Relaxed structures from a DFT study of the Al-terminated θ-CuAl2(110) / 8.2 O atoms per nm² / Al2-terminated θ-CuAl2(110) junction

They can include metastable forms and reference structures, such as a clean host or a free molecule. Learned potentials proposed many of the starting structures, and made any amorphous part.

One of the parted halves (Al35Cu18O5), relaxed in r2SCAN with the first 27 atoms held:
58
Lattice="8.3567 0 0 -4.0469 7.3115 0 0 0 39" pbc="T T F"
Cu 1.422 0.063 24.486
Cu -0.646 1.282 24.486
Cu 5.644 2.501 24.486
Cu 3.576 3.719 24.486
Cu 1.509 4.938 24.486
Cu -0.558 6.156 24.486
Al 5.6 0.063 25.256
Al 1.465 2.501 25.256
Al -2.669 4.938 25.256
Al -0.003 0.009 26.608
Al 2.846 0.118 26.608
Al 4.219 2.446 26.608
Al -1.288 2.555 26.608
Al 0.084 4.883 26.608
Al 2.934 4.992 26.608
Al 5.6 0.063 27.959
Al 1.465 2.501 27.959
Al -2.669 4.938 27.959
Cu 1.422 0.063 28.73
Cu -0.646 1.282 28.73
Cu 5.644 2.501 28.73
Cu 3.576 3.719 28.73
Cu 1.509 4.938 28.73
Cu -0.558 6.156 28.73
Al 3.533 1.282 29.5
Al -0.602 3.719 29.5
Al 3.62 6.156 29.5
O 3.739 5.46 16.99
O -1.335 6.241 17.147
O -2.169 3.929 17.532
Al -3.004 5.6 17.544
O 0.959 3.931 17.614
O 4.722 1.019 17.857
Al 2.556 4.742 18.018
Al -0.573 4.753 18.039
Al 3.046 0.391 18.175
Al 5.149 2.702 18.338
Al 1.31 2.547 19.084
Al 5.501 0.209 19.466
Cu 1.289 0.096 19.883
Cu 3.474 3.624 20.001
Cu -0.72 1.407 20.154
Al 5.614 4.943 20.22
Cu 1.538 5.09 20.225
Cu -0.597 6.178 20.207
Cu 5.572 2.501 20.607
Al -0.471 3.709 21.008
Al 3.497 6.349 20.979
Al 3.37 1.283 21.069
Al 0.745 1.333 22.298
Al 2.153 3.685 22.309
Al -1.938 6.214 22.4
Al 0.828 6.187 22.382
Al 6.288 1.178 22.462
Al 4.983 3.841 22.519
Al 3.529 1.274 23.745
Al -0.568 3.712 23.722
Al 3.607 6.167 23.723
